Relaxed point defects in CsTiLiAs2 (I-4m2)

Each is one defect in a periodic cell, named by the atoms that it adds and removes. Nearby atoms may have rearranged, and its site needn't be the most stable one. Unless it was free, the lattice is the bulk crystal's, which may come from another functional.

Li in place of one As atom (As19Cs10Li11Ti10, charge +1, atomic moments summing to 0.9 μB), loosely relaxed in r2SCAN+rVV10:
50
Lattice="2.1177 -6.3531 7.4121 2.1177 -6.3531 -7.4121 12.7061 4.2354 0" pbc="T T T"
As 4.275 -4.284 -4.972
As 12.666 -4.193 -4.965
As 8.474 -4.238 -4.944
Ti 14.836 -4.431 -3.789
Ti 2.111 -4.048 -3.787
Ti 6.331 -8.43 -3.702
Ti 10.616 -0.047 -3.701
Li 8.445 -6.346 -3.599
Ti 6.352 -4.244 -3.637
Ti 10.592 -4.231 -3.633
Li 8.504 -2.129 -3.596
Li 4.069 -6.346 -3.509
Li 12.878 -2.131 -3.51
As 14.895 -6.505 -2.471
As 2.056 -1.969 -2.473
As 10.603 -6.388 -2.363
As 6.343 -2.087 -2.366
As 6.273 -6.358 -2.286
As 10.678 -2.115 -2.28
Li 14.82 -2.114 -1.12
Cs 4.428 -8.728 0.017
Cs 12.745 -8.568 -0.041
Cs 8.517 -8.505 0
Cs 12.585 -4.515 0.042
Cs 8.471 -4.236 0.002
Cs 4.362 -3.959 0.038
Cs 8.424 0.031 -0.002
Cs 4.198 0.091 -0.043
Cs 12.511 0.259 0.02
As 2.12 -6.355 1.951
As 6.396 -6.35 2.294
As 10.552 -2.124 2.295
As 14.817 -6.461 2.371
As 10.613 -6.429 2.397
As 2.134 -2.016 2.371
As 6.334 -2.049 2.396
Li 2.138 -4.28 3.443
Li 14.811 -4.197 3.445
Ti 4.223 -6.329 3.478
Ti 12.723 -2.145 3.48
Li 6.356 -4.231 3.637
Li 10.593 -4.246 3.634
Li 6.371 -8.431 3.681
Ti 8.485 -6.357 3.68
Ti 8.461 -2.117 3.679
Li 10.575 -0.046 3.687
As 4.194 -4.28 4.882
As 12.756 -4.195 4.881
As 8.475 -4.238 4.989
Cs 2.118 -6.354 7.358

Li in place of one Ti atom (As20Cs10Li11Ti9, charge -3), loosely relaxed in r2SCAN+rVV10:
50
Lattice="2.1177 -6.3531 7.4121 2.1177 -6.3531 -7.4121 12.7061 4.2354 0" pbc="T T T"
Cs 2.129 -6.261 -7.314
As 4.466 -4.234 -5.111
As 12.71 -4.236 -5.052
As 8.544 -4.231 -5.048
Ti 6.343 -8.443 -3.717
Li 4.203 -6.314 -3.698
Li 8.492 -6.348 -3.71
Ti 14.84 -4.261 -3.67
Li 2.139 -4.245 -3.695
Ti 6.381 -4.233 -3.732
Ti 10.633 -4.22 -3.705
Li 4.184 -2.157 -3.695
Li 8.473 -2.118 -3.693
Li 12.765 -2.079 -3.699
As 6.369 -6.368 -2.359
As 10.612 -6.366 -2.38
As 14.829 -6.423 -2.364
As 6.347 -2.099 -2.356
As 10.601 -2.135 -2.36
As 14.844 -2.356 -2.267
As 2.105 -1.884 -2.265
Cs 4.16 -4.256 -0.083
Cs 12.786 0.02 -0.087
Cs 8.48 -8.462 -0.001
Cs 12.699 -8.481 -0.005
Cs 12.676 -4.256 -0.001
Cs 8.454 -4.246 -0.015
Cs 4.269 0.018 0.002
Cs 8.496 0.01 -0.017
Cs 4.222 -8.564 0.103
As 14.595 -6.358 2.296
As 10.576 -2.133 2.349
As 6.354 -6.353 2.366
As 10.516 -6.359 2.363
As 2.144 -2.112 2.362
As 6.37 -2.107 2.351
As 14.806 -2.127 2.364
Ti 8.431 -6.366 3.713
Ti 12.681 -6.356 3.672
Ti 4.224 -6.329 3.749
Li 14.866 -4.282 3.712
Li 2.121 -4.236 3.69
Li 6.342 -4.22 3.684
Li 10.572 -4.242 3.703
Ti 8.473 -2.117 3.69
Ti 12.72 -2.147 3.693
Li 10.606 -0.017 3.677
As 8.456 -4.219 5.035
As 12.699 -4.222 5.05
As 4.236 -4.165 5.052

Ti in place of one As atom (As19Cs10Li10Ti11, charge +1, atomic moments summing to 3.1 μB), loosely relaxed in r2SCAN+rVV10:
50
Lattice="2.1177 -6.3531 7.4121 2.1177 -6.3531 -7.4121 12.7061 4.2354 0" pbc="T T T"
As 4.279 -4.06 -5.191
As 8.388 -4.26 -4.886
As 12.687 -4.194 -4.924
Li 4.406 -6.345 -4.532
Ti 6.187 -8.511 -3.661
Ti 14.887 -4.275 -3.73
Ti 2.213 -4.245 -3.73
Ti 6.232 -4.157 -3.669
Ti 10.6 -0.048 -3.673
Li 12.689 -6.35 -3.649
Ti 10.57 -4.225 -3.632
Li 8.452 -2.112 -3.609
Li 8.298 -6.323 -3.431
Li 12.853 -2.149 -3.445
As 14.866 -6.398 -2.414
As 2.136 -2.128 -2.417
As 6.299 -2.055 -2.357
As 5.894 -6.339 -2.336
As 10.557 -6.343 -2.299
As 10.606 -2.126 -2.28
Ti 3.216 -6.37 -2.137
Cs 4.263 0.083 -0.079
Cs 12.64 4.158 -0.05
Cs 12.709 -8.511 0.036
Cs 8.465 -8.409 -0.018
Cs 12.676 -4.361 0.046
Cs 8.443 -4.182 0.043
Cs 12.611 0.027 -0.004
Cs 4.207 -8.693 0.128
Cs 4.403 -4.002 0.139
Cs 8.44 0.047 0.061
As 2.114 -2.277 2.216
As 14.821 -2.172 2.24
As 10.593 -6.378 2.412
As 6.341 -6.293 2.37
As 10.538 -2.103 2.402
As 14.849 -6.482 2.474
As 6.233 -2.023 2.542
Li 2.088 -4.329 3.593
Li 14.834 -4.281 3.644
Ti 12.701 -2.15 3.648
Li 6.347 -8.388 3.675
Ti 4.206 -6.37 3.659
Ti 8.463 -6.306 3.702
Li 10.579 -4.233 3.712
Li 6.299 -4.203 3.773
Ti 8.431 -2.079 3.752
As 4.129 -4.274 5.019
As 12.719 -4.24 4.998
As 8.461 -4.206 5.051

Ti in place of one As atom (As19Cs10Li10Ti11, charge -1, atomic moments summing to 1.6 μB), relaxed in r2SCAN+rVV10:
50
Lattice="2.1177 -6.3531 7.4121 2.1177 -6.3531 -7.4121 12.7061 4.2354 0" pbc="T T T"
As 12.657 -4.393 -5.228
As 4.271 -4.302 -4.927
As 8.536 -4.209 -4.915
Li 12.493 -2.117 -4.601
Ti 6.353 -8.42 -3.67
Ti 2.018 -4.274 -3.73
Ti 10.719 -4.295 -3.699
Ti 14.712 -4.167 -3.734
Li 4.247 -2.146 -3.662
Ti 10.75 0.031 -3.7
Li 8.501 -6.353 -3.631
Ti 6.378 -4.254 -3.644
Li 8.643 -2.146 -3.457
Li 4.106 -6.328 -3.441
As 10.651 -6.409 -2.369
As 14.808 -6.339 -2.439
As 2.079 -2.093 -2.419
As 6.361 -6.347 -2.261
As 6.389 -2.129 -2.289
As 11.07 -2.123 -2.35
Ti 13.786 -2.114 -2.291
Cs 12.665 -8.528 -0.101
Cs 4.307 -8.505 0.001
Cs 8.509 -4.286 0.041
Cs 4.247 -4.128 0.036
Cs 4.239 0.027 0.024
Cs 8.484 -0.047 -0.031
Cs 8.498 -8.523 0.058
Cs 12.554 -4.451 0.132
Cs 12.748 0.201 0.134
As 14.817 -6.188 2.178
As 2.14 -6.3 2.264
As 10.607 -2.172 2.345
As 6.398 -6.376 2.397
As 6.352 -2.095 2.397
As 10.673 -6.451 2.504
As 2.133 -1.988 2.468
Li 14.856 -4.161 3.59
Li 10.606 -0.062 3.631
Ti 8.512 -6.402 3.747
Ti 4.24 -6.338 3.672
Li 10.642 -4.272 3.733
Li 2.119 -4.184 3.653
Li 6.367 -4.241 3.702
Ti 8.496 -2.156 3.693
Ti 12.736 -2.099 3.664
As 8.489 -4.26 5.046
As 4.236 -4.233 5.02
As 12.805 -4.196 5.014
Cs 2.178 -6.299 7.352

Ti in place of one As atom (As19Cs10Li10Ti11, charge -3), loosely relaxed in r2SCAN+rVV10:
50
Lattice="2.1177 -6.3531 7.4121 2.1177 -6.3531 -7.4121 12.7061 4.2354 0" pbc="T T T"
As 12.621 -4.393 -5.292
As 4.298 -4.324 -4.923
As 8.545 -4.213 -4.918
Li 12.522 -2.127 -4.545
Ti 6.341 -8.408 -3.657
Ti 1.984 -4.351 -3.744
Ti 10.753 -4.273 -3.697
Ti 14.63 -4.064 -3.725
Ti 10.779 0.021 -3.689
Li 8.51 -6.352 -3.625
Ti 6.381 -4.252 -3.629
Li 4.234 -2.164 -3.647
Li 8.655 -2.142 -3.454
Li 4.108 -6.326 -3.388
As 10.663 -6.41 -2.365
As 14.773 -6.321 -2.432
As 2.062 -2.107 -2.397
As 6.396 -2.121 -2.273
As 11.067 -2.125 -2.346
As 6.38 -6.344 -2.232
Ti 13.808 -2.088 -2.237
Cs 12.676 -8.513 -0.081
Cs 4.275 -12.661 -0.017
Cs 4.293 -8.507 0.022
Cs 8.522 -4.291 0.045
Cs 8.487 -0.047 -0.029
Cs 8.497 -8.53 0.079
Cs 12.574 -4.422 0.122
Cs 4.243 -4.131 0.054
Cs 4.228 0.02 0.054
Cs 12.751 0.212 0.172
As 14.783 -6.205 2.138
As 2.143 -6.283 2.291
As 10.6 -2.179 2.346
As 6.389 -6.379 2.413
As 6.359 -2.1 2.401
As 10.676 -6.448 2.502
As 2.136 -1.972 2.493
Li 14.855 -4.176 3.589
Li 10.603 -0.047 3.608
Ti 4.232 -6.349 3.726
Li 10.647 -4.275 3.745
Li 2.102 -4.161 3.695
Li 6.359 -4.24 3.724
Ti 8.499 -2.152 3.707
Ti 12.73 -2.082 3.7
Ti 8.512 -6.402 3.754
As 12.807 -4.192 5.023
As 8.491 -4.259 5.066
As 4.233 -4.229 5.056

Ti in place of one As atom (As19Cs10Li10Ti11, charge +2, atomic moments summing to 0.7 μB), loosely relaxed in r2SCAN+rVV10:
50
Lattice="2.1177 -6.3531 7.4121 2.1177 -6.3531 -7.4121 12.7061 4.2354 0" pbc="T T T"
As 12.66 -4.317 -5.069
As 4.279 -4.134 -5.095
As 8.474 -4.238 -4.847
Li 4.201 -6.327 -4.035
Li 12.79 -2.139 -3.953
Ti 14.808 -4.454 -3.883
Ti 2.119 -4.011 -3.896
Ti 6.277 -8.48 -3.661
Ti 10.661 -0.003 -3.657
Ti 10.63 -4.271 -3.616
Ti 6.311 -4.187 -3.635
Li 8.376 -6.342 -3.474
Li 8.56 -2.13 -3.477
As 14.852 -6.386 -2.414
As 2.088 -2.086 -2.411
As 10.593 -6.377 -2.305
As 6.026 -6.337 -2.334
As 6.346 -2.094 -2.306
As 10.895 -2.13 -2.313
Ti 2.2 -6.34 -1.9
Cs 4.346 -8.602 0.041
Cs 8.503 -8.459 0.029
Cs 12.703 -8.543 0.007
Cs 8.472 -4.231 0.05
Cs 8.435 -0.003 0.032
Cs 4.24 0.076 0
Cs 12.571 0.134 0.045
Cs 12.569 -4.436 0.119
Cs 4.377 -4.043 0.123
As 14.823 -2.122 2.171
As 14.819 -6.33 2.298
As 2.113 -2.153 2.298
As 6.384 -6.336 2.386
As 10.557 -2.137 2.39
As 10.641 -6.424 2.498
As 6.294 -2.05 2.499
Ti 4.233 -6.347 3.608
Li 2.124 -4.292 3.593
Li 14.811 -4.188 3.6
Ti 12.708 -2.131 3.612
Li 6.342 -4.227 3.74
Li 10.6 -4.248 3.739
Li 6.379 -8.411 3.752
Ti 8.491 -6.346 3.751
Ti 8.449 -2.124 3.751
Li 10.56 -0.057 3.753
As 4.182 -4.275 4.99
As 12.755 -4.201 4.994
As 8.472 -4.235 5.068
Cs 14.818 -2.118 7.351

Ti in place of one Cs atom (As20Cs9Li10Ti11, charge +3), loosely relaxed in r2SCAN+rVV10:
50
Lattice="2.1177 -6.3531 7.4121 2.1177 -6.3531 -7.4121 12.7061 4.2354 0" pbc="T T T"
As 8.472 -4.235 -4.898
As 12.756 -4.278 -4.842
As 4.187 -4.198 -4.843
Ti 6.275 -8.42 -3.617
Li 8.448 -6.353 -3.58
Ti 2.056 -4.299 -3.642
Ti 6.358 -4.233 -3.583
Ti 10.582 -4.24 -3.583
Ti 14.886 -4.176 -3.643
Li 8.496 -2.117 -3.577
Ti 10.669 -0.048 -3.609
Li 12.727 -6.405 -3.54
Li 4.225 -6.297 -3.548
Li 12.718 -2.178 -3.55
Li 4.219 -2.071 -3.545
As 15.122 -6.572 -2.465
As 1.83 -1.903 -2.462
As 6.335 -6.375 -2.256
As 10.586 -6.367 -2.272
As 6.358 -2.103 -2.272
As 10.612 -2.099 -2.254
As 2.119 -6.355 -2.24
Cs 4.299 -8.687 0.04
Cs 12.861 -8.556 0.047
Cs 12.689 -4.338 -0.007
Cs 4.255 -4.133 -0.01
Cs 12.646 0.215 0.04
Cs 8.557 -8.469 0.124
Cs 8.473 -4.233 0.083
Cs 8.393 0.002 0.124
Cs 4.084 0.088 0.05
As 2.12 -6.356 2.303
As 14.832 -6.541 2.374
As 6.528 -6.366 2.369
As 10.413 -2.109 2.379
As 2.11 -1.933 2.373
As 10.687 -6.333 2.534
As 6.255 -2.133 2.524
Li 14.824 -4.304 3.261
Li 2.123 -4.17 3.253
Ti 4.369 -6.364 3.386
Ti 12.579 -2.117 3.381
Ti 8.55 -6.352 3.831
Li 6.326 -4.277 3.828
Li 10.614 -4.193 3.846
Ti 8.385 -2.118 3.831
As 3.953 -4.467 4.955
As 12.998 -4 4.961
As 8.466 -4.233 5.138
Ti 2.124 -6.346 5.194

Ti in place of one Cs atom (As20Cs9Li10Ti11, charge +2, atomic moments summing to 0.9 μB), loosely relaxed in r2SCAN+rVV10:
50
Lattice="2.1177 -6.3531 7.4121 2.1177 -6.3531 -7.4121 12.7061 4.2354 0" pbc="T T T"
As 12.741 -4.26 -4.864
As 4.204 -4.208 -4.854
As 8.474 -4.238 -4.914
Ti 6.289 -8.443 -3.617
Li 8.453 -6.358 -3.594
Li 12.728 -6.391 -3.563
Li 4.228 -6.307 -3.553
Ti 2.065 -4.281 -3.642
Ti 6.36 -4.236 -3.59
Ti 10.582 -4.239 -3.591
Ti 14.871 -4.176 -3.644
Li 12.713 -2.163 -3.551
Li 4.227 -2.083 -3.558
Li 8.492 -2.118 -3.599
Ti 10.643 -0.043 -3.621
As 15.069 -6.513 -2.428
As 1.913 -1.95 -2.432
As 6.343 -6.375 -2.264
As 10.592 -6.367 -2.28
As 6.364 -2.103 -2.281
As 10.599 -2.1 -2.262
As 2.118 -6.351 -2.245
Cs 12.849 -8.541 0.044
Cs 12.699 -4.318 0
Cs 4.252 -4.152 0.002
Cs 4.065 0.069 0.048
Cs 12.667 0.214 0.04
Cs 4.3 -8.671 0.051
Cs 8.535 -8.493 0.094
Cs 8.467 -4.24 0.074
Cs 8.392 0.007 0.105
As 2.142 -6.354 2.323
As 14.819 -6.51 2.388
As 6.507 -6.37 2.354
As 10.433 -2.103 2.364
As 2.106 -1.963 2.388
As 10.669 -6.345 2.498
As 6.274 -2.131 2.507
Li 14.847 -4.304 3.348
Li 2.149 -4.167 3.343
Ti 12.609 -2.103 3.41
Ti 4.373 -6.365 3.485
Ti 8.533 -6.357 3.806
Li 6.339 -4.275 3.811
Li 10.618 -4.197 3.804
Ti 8.405 -2.117 3.806
As 4.037 -4.423 4.984
As 12.94 -4.048 4.984
As 8.483 -4.236 5.117
Ti 14.675 -2.112 5.163

Ti in place of one Li atom (As20Cs10Li9Ti11, charge +3), loosely relaxed in r2SCAN+rVV10:
50
Lattice="2.1177 -6.3531 7.4121 2.1177 -6.3531 -7.4121 12.7061 4.2354 0" pbc="T T T"
As 12.69 -4.19 -5.053
As 4.242 -4.279 -5.05
As 8.488 -4.229 -5.028
Ti 2.116 -4.237 -3.76
Ti 6.482 -8.337 -3.705
Li 8.528 -6.312 -3.687
Ti 6.381 -4.227 -3.729
Ti 10.581 -4.209 -3.684
Ti 14.693 -4.105 -3.703
Li 4.273 -2.178 -3.721
Li 8.471 -2.12 -3.701
Li 12.668 -2.06 -3.719
Li 4.241 -6.342 -3.629
As 14.84 -6.355 -2.456
As 6.399 -6.329 -2.357
As 10.639 -6.34 -2.377
As 2.155 -2.152 -2.366
As 6.359 -2.135 -2.379
As 10.582 -2.102 -2.378
As 14.789 -2.082 -2.363
Cs 8.506 -8.466 0.018
Cs 12.666 -8.482 0.021
Cs 4.244 -8.445 0.007
Cs 12.673 -4.258 0.002
Cs 4.287 -4.22 -0.025
Cs 8.486 -4.231 -0.003
Cs 4.266 0.02 -0.003
Cs 8.451 -0.004 -0.006
Cs 12.649 -0.014 -0.028
Cs 12.695 4.209 0.005
As 6.369 -6.403 2.358
As 10.569 -6.366 2.381
As 14.815 -6.313 2.365
As 10.556 -2.161 2.375
As 6.382 -2.074 2.373
As 2.117 -6.338 2.455
As 2.115 -2.135 2.451
Li 6.361 -4.241 3.612
Li 10.582 0.004 3.62
Ti 4.365 -6.485 3.704
Ti 8.477 -6.383 3.725
Ti 12.674 -6.364 3.684
Li 10.53 -4.28 3.72
Ti 2.118 -4.235 3.697
Ti 12.573 -2.251 3.708
Li 14.817 -4.25 3.785
Ti 8.469 -2.116 3.754
As 4.222 -4.234 4.948
As 8.422 -4.245 5.028
As 12.661 -4.26 5.054

Ti in place of one Li atom (As38Cs19Li18Ti20, charge +2, atomic moments summing to 0.9 μB), relaxed in r2SCAN+rVV10:
95
Lattice="-6.3531 10.5884 7.4121 -6.3531 10.5884 -7.4121 -8.4708 -12.7061 0" pbc="T T T"
Cs -6.357 10.547 -7.369
As -12.719 -4.221 -5.04
As -12.707 0 -5.043
As -12.699 4.228 -5.032
As -8.471 4.236 -5.028
As -8.478 8.479 -5.032
As -8.47 12.706 -5.043
Ti -10.611 -4.212 -3.723
Li -12.718 -2.109 -3.704
Li -8.482 -2.125 -3.711
Ti -14.824 0 -3.71
Ti -10.593 0.002 -3.71
Li -16.931 2.109 -3.704
Li -12.703 2.111 -3.706
Li -8.472 2.116 -3.707
Ti -14.806 4.22 -3.701
Ti -10.588 4.233 -3.696
Ti -6.384 4.25 -3.686
Li -12.698 6.346 -3.714
Li -8.48 6.36 -3.715
Li -4.275 6.387 -3.708
Ti -10.589 8.472 -3.696
Ti -6.371 8.485 -3.7
Li -12.707 10.589 -3.707
Li -8.475 10.595 -3.706
Ti -10.583 12.703 -3.71
As -10.624 -6.33 -2.363
As -10.596 -2.12 -2.384
As -6.367 -2.128 -2.38
As -14.818 2.112 -2.369
As -10.587 2.113 -2.379
As -6.343 2.117 -2.386
As -14.807 6.346 -2.374
As -10.589 6.353 -2.38
As -6.371 6.361 -2.374
As -14.836 10.592 -2.387
As -10.591 10.593 -2.378
As -6.36 10.595 -2.369
As -10.582 14.827 -2.384
Cs -8.468 -8.432 0.044
Cs -12.712 -4.249 -0.021
Cs -8.46 -4.227 0.005
Cs -4.236 -4.236 0.025
Cs -12.66 0.001 -0.048
Cs -8.458 0.002 -0.003
Cs -4.265 -0.008 0.03
Cs -16.939 4.247 -0.021
Cs -8.466 4.235 -0.011
Cs -4.266 4.234 0.021
Cs -12.695 4.257 -0.031
Cs -8.486 8.448 -0.031
Cs -16.914 8.471 0.02
Cs -12.714 8.468 -0.012
Cs -16.915 12.713 0.03
Cs -12.722 12.701 -0.003
Cs -8.52 12.705 -0.048
Cs -12.719 16.931 0.005
As -10.577 -6.367 2.372
As -14.821 -2.118 2.427
As -10.559 -2.147 2.364
As -6.354 -2.119 2.383
As -14.827 2.119 2.426
As -10.565 2.144 2.362
As -6.354 2.12 2.382
As -14.831 6.336 2.382
As -10.589 6.353 2.367
As -6.348 6.37 2.381
As -14.823 10.585 2.38
As -10.614 10.563 2.364
As -10.617 14.853 2.363
Li -10.55 -4.27 3.704
Ti -12.608 -2.214 3.704
Ti -8.44 -2.132 3.726
Ti -14.824 0.001 3.703
Li -10.569 -0.002 3.652
Ti -8.444 2.127 3.718
Ti -17.04 2.213 3.705
Ti -12.614 2.209 3.703
Li -6.343 4.242 3.701
Li -10.562 4.261 3.708
Ti -8.47 6.339 3.685
Ti -4.214 6.327 3.688
Ti -12.707 6.365 3.686
Li -10.617 8.445 3.709
Ti -8.563 10.495 3.701
Ti -12.734 10.578 3.719
Li -10.609 12.708 3.654
Li -14.831 4.251 3.759
Li -6.347 8.455 3.758
As -12.672 -4.259 5.047
As -12.707 -0.001 4.98
As -8.459 4.245 5.032
As -12.683 4.256 5.048
As -8.495 8.45 5.047
As -8.471 12.707 4.98
